Relaxed structures: I-42d CuAlS2(101) on Fm-3m Ba2MgWO6(110)

3 cells of CuAlS2(101) on 2 of Ba2MgWO6(110), with [13-1] along [1-1-2]; the film is strained by +2.0% and −2.4% in the plane and −0.1% along its normal. The learned potential PET-MAD placed the film on the substrate, for up to three pairs of terminations. DFT then relaxed up to 6 Å on each side of the interface, with the rest of the substrate held and the rest of the film rigid, and the same atoms of each slab alone.

The interface (24 Al, 28 Ba, 24 Cu, 14 Mg, 84 O, 48 S and 14 W atoms), relaxed in r2SCAN+rVV10:
236
Lattice="5.7104 8.0757 0 -5.7104 8.0757 0 0 0 53.76" pbc="T T F"
O -1.412 4.038 7.385
O 1.409 4.038 7.385
O -1.412 12.114 7.385
O 1.409 12.113 7.385
W -0.001 4.04 8.488
W -0.001 12.116 8.488
O -0.003 2.029 8.635
O -0.001 6.047 8.632
O -0.003 10.104 8.635
O -0.001 14.123 8.632
Ba -2.854 5.879 8.672
Ba 2.856 5.879 8.672
Ba -2.855 10.275 8.67
Ba 2.855 10.275 8.67
Mg -0.001 0.002 8.961
Mg -0.001 8.078 8.961
O -1.368 4.039 10.04
O 1.367 4.038 10.042
O -1.368 12.115 10.04
O 1.367 12.114 10.042
O -4.169 8.074 10.111
O -1.543 8.073 10.11
O 1.541 8.074 10.111
O 4.168 8.073 10.11
Ba 0.001 2.1 11.482
Mg -2.856 4.038 11.498
Mg 2.855 4.039 11.498
Ba 0.001 5.977 11.484
O -2.857 6.156 11.525
O 2.853 6.156 11.525
W -2.855 8.077 11.542
W 2.856 8.077 11.542
O -2.856 9.996 11.522
O 2.855 9.996 11.522
Ba 0.001 10.176 11.482
Ba 0 14.053 11.484
O -4.22 8.076 12.879
O -1.49 8.076 12.879
O 1.49 8.076 12.879
O 4.22 8.076 12.879
O -1.365 4.038 13.005
O 1.365 4.038 13.005
O -1.365 12.114 13.005
O 1.365 12.114 13.005
Mg 0 0 14.37
O 0 2.108 14.37
W 0 4.038 14.37
O 0 5.968 14.37
Ba -2.855 6.057 14.37
Ba 2.855 6.057 14.37
Mg 0 8.076 14.37
Ba -2.855 10.095 14.37
Ba 2.855 10.095 14.37
O 0 10.184 14.37
W 0 12.114 14.37
O 0 14.044 14.37
O -1.365 4.038 15.735
O 1.365 4.038 15.735
O -1.365 12.114 15.735
O 1.365 12.114 15.735
O -4.22 8.076 15.86
O -1.49 8.076 15.86
O 1.49 8.076 15.86
O 4.22 8.076 15.86
Ba 0 2.019 17.225
Mg -2.855 4.038 17.225
Mg 2.855 4.038 17.225
O -2.855 6.146 17.225
Ba 0 6.057 17.225
O 2.855 6.146 17.225
W -2.855 8.076 17.225
W 2.855 8.076 17.225
O -2.855 10.006 17.225
O 2.855 10.006 17.225
Ba 0 10.095 17.225
Ba 0 14.133 17.225
O -4.22 8.076 18.59
O -1.49 8.076 18.59
O 1.49 8.076 18.59
O 4.22 8.076 18.59
O -1.365 4.038 18.715
O 1.365 4.038 18.715
O -1.365 12.114 18.715
O 1.365 12.114 18.715
Mg 0 0 20.08
O 0 2.108 20.08
W 0 4.038 20.08
O 0 5.968 20.08
Ba -2.855 6.057 20.08
Ba 2.855 6.057 20.08
Mg 0 8.076 20.08
Ba -2.855 10.095 20.08
Ba 2.855 10.095 20.08
O 0 10.184 20.08
W 0 12.114 20.08
O 0 14.044 20.08
O -1.365 4.038 21.445
O 1.365 4.038 21.445
O -1.365 12.114 21.445
O 1.365 12.114 21.445
O -4.198 8.083 21.59
O -1.462 8.08 21.616
O 1.481 8.072 21.579
O 4.229 8.076 21.591
Ba 0.019 2.06 22.937
O -2.832 6.162 22.94
O 2.846 6.152 22.911
W -2.843 8.09 22.936
W 2.851 8.076 22.909
O -2.829 10.001 22.945
O 2.828 9.998 22.908
Mg -2.843 4.035 22.958
Ba 0.015 6.002 22.95
Ba 0.009 10.169 23.004
Mg -2.835 12.099 22.985
Ba 0.014 14.08 22.962
O -1.277 4.017 24.281
O -4.184 8.076 24.325
O 1.498 8.075 24.337
O 4.144 8.088 24.329
O -1.513 8.101 24.388
O -1.248 12.12 24.381
O 1.456 3.994 24.513
O 1.468 12.129 24.6
Mg 5.696 8.074 25.545
O -0.081 2.006 25.649
Mg 0.009 8.058 25.594
O -0.133 14.157 25.647
Ba 2.84 5.957 25.736
W -0.085 3.969 25.833
O 0.047 5.944 25.804
Ba -2.817 5.974 25.755
Ba 2.839 10.145 25.764
O 0.121 10.219 25.929
Ba -2.879 10.126 25.951
W -0.058 12.195 25.959
O -1.553 4.013 26.849
O -1.539 12.073 26.924
O 1.101 3.632 27.282
O 1.028 12.827 27.456
S -3.145 7.678 28.27
S 2.429 5.724 28.652
S 2.782 10.047 28.811
Al 1.03 14.022 28.806
Al 1.055 4.054 29.001
S 5.172 7.523 29.392
S -0.872 10.251 29.418
S -0.841 5.067 29.595
Al 1.077 9.425 29.998
Al -2.599 8.967 30.093
Al -2.354 3.603 30.23
Al 3.389 6.581 30.371
S 1.509 2.419 30.571
S 1.547 12.956 30.739
S 1.48 7.615 31.138
Cu -0.122 0.875 31.196
Cu -0.222 11.569 31.215
Cu -0.351 6.256 31.455
S -2.035 7.741 31.923
S 3.888 10.386 32.017
S -1.869 13.109 31.964
Cu 2.085 3.597 32.49
Cu -3.701 6.259 32.526
Cu 2.071 9.176 32.648
S -5.391 7.713 33.141
S 0.351 4.968 33.206
S 0.246 10.418 33.182
Al 4.339 6.34 33.737
Al -1.437 8.998 33.714
Al -1.372 3.652 33.758
S -3.118 4.965 34.34
S 2.592 7.657 34.34
S -3.118 10.349 34.34
Al 0.861 6.335 34.923
Al -4.849 9.027 34.923
Al 0.861 11.719 34.923
S -0.846 2.312 35.476
S -0.846 7.696 35.476
S -0.846 13.08 35.476
Cu -2.573 6.325 36.108
Cu 3.137 9.017 36.108
Cu -2.573 11.709 36.108
S 1.41 5.033 36.686
S -4.3 7.725 36.686
S 1.411 10.417 36.686
Cu -0.291 3.615 37.281
Cu -0.291 8.999 37.281
Cu -0.291 14.383 37.281
S -2.015 4.996 37.896
S 3.695 7.688 37.896
S -2.015 10.38 37.896
Al 1.986 6.332 38.443
Al -3.724 9.024 38.443
Al 1.986 11.716 38.443
S 0.27 2.273 39.048
S 0.27 7.657 39.048
S 0.27 13.041 39.048
Al -1.461 6.335 39.631
Al 4.25 9.027 39.631
Al -1.461 11.719 39.631
S 2.542 5.004 40.183
S -3.168 7.696 40.183
S 2.542 10.388 40.183
Cu 0.816 3.633 40.816
Cu 0.815 9.017 40.816
Cu 0.816 14.401 40.816
S -0.912 5.033 41.394
S 4.799 7.725 41.394
S -0.912 10.417 41.394
Cu 3.093 6.309 42
Cu -2.618 9 42
Cu 3.093 11.692 42
S 1.36 2.313 42.593
S 1.36 7.697 42.593
S 1.36 13.081 42.593
Al -0.345 0.957 43.146
Al -0.345 6.341 43.146
Al -0.345 11.725 43.146
S -2.115 7.611 43.748
S 3.595 10.302 43.748
S -2.115 12.994 43.748
Al 1.903 3.549 44.447
Al -3.807 6.241 44.447
Al 1.903 8.933 44.447
S 0.08 4.883 44.836
S 0.08 10.267 44.836
S 0.08 15.651 44.836
Cu -2.001 3.963 45.147
Cu 3.71 6.654 45.147
Cu -2.001 9.346 45.147
Cu 1.191 6.438 45.773
Cu -4.52 9.13 45.773
Cu 1.191 11.821 45.773
S -3.251 5.32 46.388
S 2.459 8.012 46.388
S -3.251 10.704 46.388

The strained slab of I-42d CuAlS2(101) alone (24 Al, 24 Cu and 48 S atoms), relaxed in r2SCAN+rVV10:
96
Lattice="5.7104 8.0757 0 -5.7104 8.0757 0 0 0 32" pbc="T T F"
S 2.791 4.973 7.034
S -2.921 7.666 7.035
S 2.792 10.357 7.034
S -0.725 5.006 8.033
S 4.985 7.699 8.033
S -0.724 10.39 8.033
Al 1.228 4.032 8.174
Al -4.484 6.724 8.175
Al 1.229 9.416 8.174
Al -2.34 3.619 8.685
Al 3.37 6.31 8.685
Al -2.34 9.003 8.685
S 1.579 7.588 9.366
S -4.132 10.28 9.366
S 1.579 12.972 9.366
Cu -0.205 0.845 9.892
Cu -0.204 6.229 9.892
Cu -0.204 11.613 9.892
S -1.855 7.733 10.521
S 3.855 10.425 10.522
S -1.855 13.116 10.522
Cu 2.119 3.631 11.063
Cu -3.591 6.323 11.063
Cu 2.119 9.015 11.063
S 0.377 4.991 11.742
S -5.333 7.683 11.742
S 0.377 10.375 11.742
Al -1.344 3.645 12.29
Al 4.367 6.337 12.29
Al -1.344 9.029 12.289
S -3.065 4.972 12.892
S 2.645 7.664 12.892
S -3.065 10.356 12.892
Al 0.914 6.342 13.475
Al -4.797 9.034 13.475
Al 0.914 11.726 13.475
S -0.793 2.32 14.027
S -0.793 7.703 14.027
S -0.793 13.087 14.027
Cu -2.52 6.332 14.66
Cu 3.19 9.024 14.66
Cu -2.52 11.716 14.66
S 1.463 5.04 15.238
S -4.247 7.732 15.238
S 1.463 10.424 15.238
Cu -0.239 3.622 15.833
Cu -0.239 9.006 15.833
Cu -0.239 14.389 15.833
S -1.962 5.003 16.448
S 3.748 7.695 16.448
S -1.962 10.387 16.448
Al 2.038 6.339 16.994
Al -3.672 9.031 16.994
Al 2.038 11.723 16.994
S 0.323 2.28 17.6
S 0.323 7.664 17.6
S 0.323 13.048 17.6
Al -1.408 6.342 18.182
Al 4.302 9.034 18.182
Al -1.408 11.726 18.182
S 2.595 5.011 18.735
S -3.115 7.703 18.735
S 2.595 10.395 18.735
Cu 0.868 3.64 19.367
Cu 0.868 9.024 19.367
Cu 0.868 14.408 19.367
S -0.859 5.04 19.945
S 4.851 7.732 19.945
S -0.859 10.424 19.945
Cu 3.145 6.316 20.551
Cu -2.565 9.007 20.551
Cu 3.145 11.699 20.551
S 1.413 2.32 21.144
S 1.413 7.704 21.144
S 1.413 13.088 21.144
Al -0.293 0.964 21.698
Al -0.293 6.348 21.698
Al -0.293 11.732 21.698
S -2.062 7.618 22.299
S 3.648 10.309 22.299
S -2.062 13.001 22.299
Al 1.956 3.556 22.999
Al -3.755 6.248 22.999
Al 1.956 8.94 22.999
S 0.132 4.89 23.387
S 0.132 10.274 23.387
S 0.132 15.658 23.387
Cu -1.948 3.97 23.698
Cu 3.762 6.662 23.698
Cu -1.948 9.353 23.698
Cu 1.243 6.445 24.325
Cu -4.467 9.136 24.325
Cu 1.243 11.828 24.325
S -3.198 5.327 24.939
S 2.512 8.019 24.939
S -3.198 10.711 24.939

The interface (24 Al, 28 Ba, 24 Cu, 14 Mg, 84 O, 48 S and 14 W atoms), relaxed in r2SCAN+rVV10:
236
Lattice="5.7104 8.0757 0 -5.7104 8.0757 0 0 0 53.76" pbc="T T F"
O -1.412 4.038 7.327
O 1.409 4.038 7.327
O -1.412 12.114 7.327
O 1.409 12.113 7.327
W -0.001 4.04 8.43
W -0.001 12.116 8.43
O -0.003 2.029 8.576
Ba -2.854 5.879 8.614
Ba 2.856 5.879 8.614
O -0.001 6.047 8.573
O -0.003 10.104 8.576
Ba -2.855 10.275 8.611
Ba 2.855 10.275 8.611
O -0.001 14.123 8.573
Mg -0.001 0.002 8.903
Mg -0.001 8.078 8.903
O -1.368 4.039 9.982
O 1.367 4.038 9.983
O -1.368 12.115 9.982
O 1.367 12.114 9.983
O -4.169 8.074 10.052
O -1.543 8.073 10.052
O 1.541 8.074 10.052
O 4.168 8.073 10.052
Ba 0.001 2.1 11.424
Mg -2.856 4.038 11.44
Mg 2.855 4.039 11.44
Ba 0.001 5.977 11.425
Ba 0.001 10.176 11.424
Ba 0 14.053 11.425
O -2.857 6.156 11.467
O 2.853 6.156 11.467
W -2.855 8.077 11.483
W 2.856 8.077 11.483
O -2.856 9.996 11.464
O 2.855 9.996 11.464
O -4.22 8.076 12.821
O -1.49 8.076 12.821
O 1.49 8.076 12.821
O 4.22 8.076 12.821
O -1.365 4.038 12.946
O 1.365 4.038 12.946
O -1.365 12.114 12.946
O 1.365 12.114 12.946
Mg 0 0 14.311
O 0 2.108 14.311
W 0 4.038 14.311
O 0 5.968 14.311
Ba -2.855 6.057 14.311
Ba 2.855 6.057 14.311
Mg 0 8.076 14.311
Ba -2.855 10.095 14.311
Ba 2.855 10.095 14.311
O 0 10.184 14.311
W 0 12.114 14.311
O 0 14.044 14.311
O -1.365 4.038 15.676
O 1.365 4.038 15.676
O -1.365 12.114 15.676
O 1.365 12.114 15.676
O -4.22 8.076 15.802
O -1.49 8.076 15.802
O 1.49 8.076 15.802
O 4.22 8.076 15.802
Ba 0 2.019 17.166
Mg -2.855 4.038 17.166
Mg 2.855 4.038 17.166
O -2.855 6.146 17.166
Ba 0 6.057 17.166
O 2.855 6.146 17.166
W -2.855 8.076 17.166
W 2.855 8.076 17.166
O -2.855 10.006 17.166
O 2.855 10.006 17.166
Ba 0 10.095 17.166
Ba 0 14.133 17.166
O -4.22 8.076 18.531
O -1.49 8.076 18.531
O 1.49 8.076 18.531
O 4.22 8.076 18.531
O -1.365 4.038 18.657
O 1.365 4.038 18.657
O -1.365 12.114 18.657
O 1.365 12.114 18.657
Mg 0 0 20.022
O 0 2.108 20.022
W 0 4.038 20.022
O 0 5.968 20.022
Ba -2.855 6.057 20.022
Ba 2.855 6.057 20.022
Mg 0 8.076 20.022
Ba -2.855 10.095 20.022
Ba 2.855 10.095 20.022
O 0 10.184 20.022
W 0 12.114 20.022
O 0 14.044 20.022
O -1.365 4.038 21.387
O 1.365 4.038 21.387
O -1.365 12.114 21.387
O 1.365 12.114 21.387
O -4.231 8.077 21.536
O -1.479 8.072 21.543
O 1.483 8.079 21.543
O 4.221 8.077 21.546
Ba -0.003 2.081 22.899
Mg -2.848 4.034 22.912
Ba -0.016 5.99 22.897
O -2.868 6.153 22.868
O 2.847 6.157 22.882
W -2.861 8.076 22.865
W 2.85 8.082 22.866
O -2.842 10 22.86
O 2.847 9.996 22.888
Ba -0.007 10.165 22.926
Mg -2.855 12.108 22.889
Ba 0.005 14.063 22.923
O -1.364 4.036 24.318
O 1.362 4.022 24.313
O -4.171 8.092 24.281
O -1.545 8.074 24.296
O 1.513 8.095 24.298
O 4.173 8.062 24.298
O -1.373 12.11 24.414
O 1.379 12.098 24.434
Mg -5.701 8.065 25.479
Mg -0.026 8.074 25.483
O 0.068 2.023 25.695
Ba -2.826 5.91 25.734
O -0.039 6.021 25.716
Ba 2.803 5.969 25.682
Ba -2.863 10.239 25.725
O 0.148 14.119 25.71
W 0.032 4.014 25.811
O -0.107 10.134 25.79
Ba 2.855 10.156 25.791
W 0.012 12.129 25.9
O -1.407 3.862 26.933
O 1.388 4.115 26.974
O -1.335 12.489 27.092
O 1.331 11.924 27.151
S 3.35 7.814 28.472
Cu -1.41 13.884 28.517
S -2.583 10.461 28.826
Cu -1.331 3.912 28.901
S -2.629 5.688 28.855
Cu -1.167 8.969 29.219
Cu 1.68 11.961 29.196
Cu 2.017 6.483 29.677
S -0.283 2.34 30.005
Cu -4.023 9.283 29.995
S -0.193 12.975 30.14
S -0.001 7.516 30.219
Al 3.735 8.956 30.422
Al -1.925 11.612 30.616
Al -1.933 6.384 30.759
S 2.041 10.394 30.963
S 2.056 4.883 31.227
S -3.705 7.654 31.418
Al 0.236 3.648 31.785
Al 0.404 9.086 31.816
Al 0.245 14.391 31.838
S 4.264 7.742 32.291
S -1.444 4.977 32.443
S -1.362 10.355 32.413
Cu 2.515 11.614 32.887
Cu 2.572 6.319 32.954
Cu -3.156 9.109 33.065
S 0.81 2.383 33.576
S 0.868 7.747 33.581
S 0.845 13.1 33.59
Cu -0.886 6.332 34.174
Cu 4.824 9.024 34.174
Cu -0.887 11.716 34.174
S 3.1 5.021 34.789
S -2.61 7.713 34.789
S 3.1 10.405 34.789
Al 1.391 3.665 35.335
Al -4.32 6.357 35.335
Al 1.391 9.049 35.335
S -0.325 4.99 35.941
S 5.386 7.682 35.941
S -0.325 10.374 35.941
Al -2.056 3.668 36.523
Al 3.654 6.36 36.523
Al -2.056 9.052 36.523
S 1.947 7.721 37.076
S -3.763 10.413 37.076
S 1.947 13.105 37.076
Cu 0.22 0.966 37.709
Cu 0.22 6.35 37.709
Cu 0.22 11.734 37.709
S -1.507 2.366 38.287
S -1.507 7.75 38.287
S -1.507 13.134 38.287
Cu 2.502 3.64 38.882
Cu -3.208 6.332 38.882
Cu 2.502 9.024 38.882
S 0.778 5.021 39.496
S -4.932 7.713 39.496
S 0.778 10.405 39.496
Al -0.931 3.665 40.043
Al -0.931 9.049 40.043
Al -0.931 14.432 40.043
S -2.647 4.99 40.649
S 3.063 7.682 40.649
S -2.647 10.374 40.649
Al 1.332 6.36 41.231
Al -4.378 9.052 41.231
Al 1.332 11.744 41.231
S -0.389 2.319 41.773
S -0.389 7.703 41.773
S -0.389 13.087 41.773
Cu -2.129 6.38 42.485
Cu 3.582 9.072 42.485
Cu -2.129 11.764 42.485
S 1.82 5.054 42.996
S -3.89 7.746 42.996
S 1.82 10.438 42.996
Cu 0.172 3.513 43.64
Cu 0.172 8.896 43.64
Cu 0.172 14.28 43.64
S -1.585 4.916 44.143
S 4.126 7.608 44.143
S -1.585 10.3 44.143
Al 2.33 6.34 44.82
Al -3.381 9.032 44.82
Al 2.33 11.724 44.82
Al -1.235 6.763 45.305
Al 4.475 9.454 45.305
Al -1.235 12.146 45.305
S 0.72 2.333 45.508
S 0.72 7.716 45.508
S 0.721 13.1 45.508
S 2.913 4.993 46.458
S -2.797 7.684 46.458
S 2.913 10.376 46.458

The strained slab of I-42d CuAlS2(101) alone (24 Al, 24 Cu and 48 S atoms), relaxed in r2SCAN+rVV10:
96
Lattice="5.7104 8.0757 0 -5.7104 8.0757 0 0 0 32" pbc="T T F"
S -2.554 5.331 7.068
S 3.157 8.023 7.068
S -2.554 10.714 7.068
Cu -1.272 3.746 7.62
Cu 4.438 6.438 7.621
Cu -1.273 9.13 7.621
Cu 1.914 6.638 8.301
Cu -3.796 9.33 8.301
Cu 1.914 12.022 8.301
S -0.165 2.208 8.601
S -0.164 7.592 8.6
S -0.164 12.976 8.6
Al -1.974 6.248 9.004
Al 3.736 8.94 9.004
Al -1.974 11.632 9.004
S 2.045 4.92 9.703
S -3.665 7.612 9.703
S 2.045 10.304 9.703
Al 0.271 3.649 10.307
Al 0.271 9.033 10.307
Al 0.271 14.417 10.307
S -1.423 5.019 10.853
S 4.287 7.71 10.853
S -1.423 10.402 10.853
Cu 2.554 6.328 11.442
Cu -3.157 9.02 11.442
Cu 2.554 11.711 11.441
S 0.838 2.35 12.062
S 0.838 7.734 12.062
S 0.838 13.118 12.062
Cu -0.894 6.33 12.649
Cu 4.816 9.022 12.649
Cu -0.894 11.714 12.649
S 3.092 5.02 13.264
S -2.618 7.712 13.264
S 3.092 10.404 13.264
Al 1.383 3.664 13.81
Al -4.327 6.356 13.81
Al 1.383 9.047 13.81
S -0.333 4.989 14.416
S 5.378 7.681 14.416
S -0.333 10.373 14.416
Al -2.064 3.667 14.998
Al 3.646 6.359 14.998
Al -2.064 9.051 14.998
S 1.94 7.72 15.551
S -3.771 10.412 15.551
S 1.939 13.104 15.551
Cu 0.213 0.965 16.183
Cu 0.213 6.349 16.183
Cu 0.213 11.733 16.183
S -1.514 2.365 16.761
S -1.514 7.749 16.761
S -1.514 13.133 16.761
Cu 2.494 3.639 17.357
Cu -3.216 6.33 17.357
Cu 2.494 9.022 17.357
S 0.77 5.02 17.971
S -4.94 7.712 17.971
S 0.77 10.404 17.971
Al -0.939 3.664 18.518
Al -0.939 9.047 18.518
Al -0.939 14.431 18.518
S -2.655 4.989 19.123
S 3.056 7.681 19.123
S -2.655 10.373 19.123
Al 1.325 6.359 19.706
Al -4.386 9.051 19.706
Al 1.325 11.743 19.706
S -0.397 2.318 20.247
S -0.397 7.702 20.247
S -0.397 13.085 20.247
Cu -2.136 6.379 20.96
Cu 3.574 9.071 20.96
Cu -2.136 11.763 20.96
S 1.813 5.053 21.471
S -3.898 7.745 21.471
S 1.813 10.437 21.471
Cu 0.165 3.511 22.114
Cu 0.165 8.895 22.114
Cu 0.165 14.279 22.114
S -1.592 4.915 22.617
S 4.118 7.607 22.617
S -1.592 10.299 22.617
Al 2.322 6.339 23.295
Al -3.388 9.031 23.295
Al 2.322 11.723 23.295
Al -1.242 6.761 23.78
Al 4.468 9.453 23.78
Al -1.242 12.145 23.78
S 0.713 2.331 23.983
S 0.713 7.715 23.983
S 0.713 13.099 23.983
S 2.905 4.991 24.933
S -2.805 7.683 24.933
S 2.905 10.375 24.933
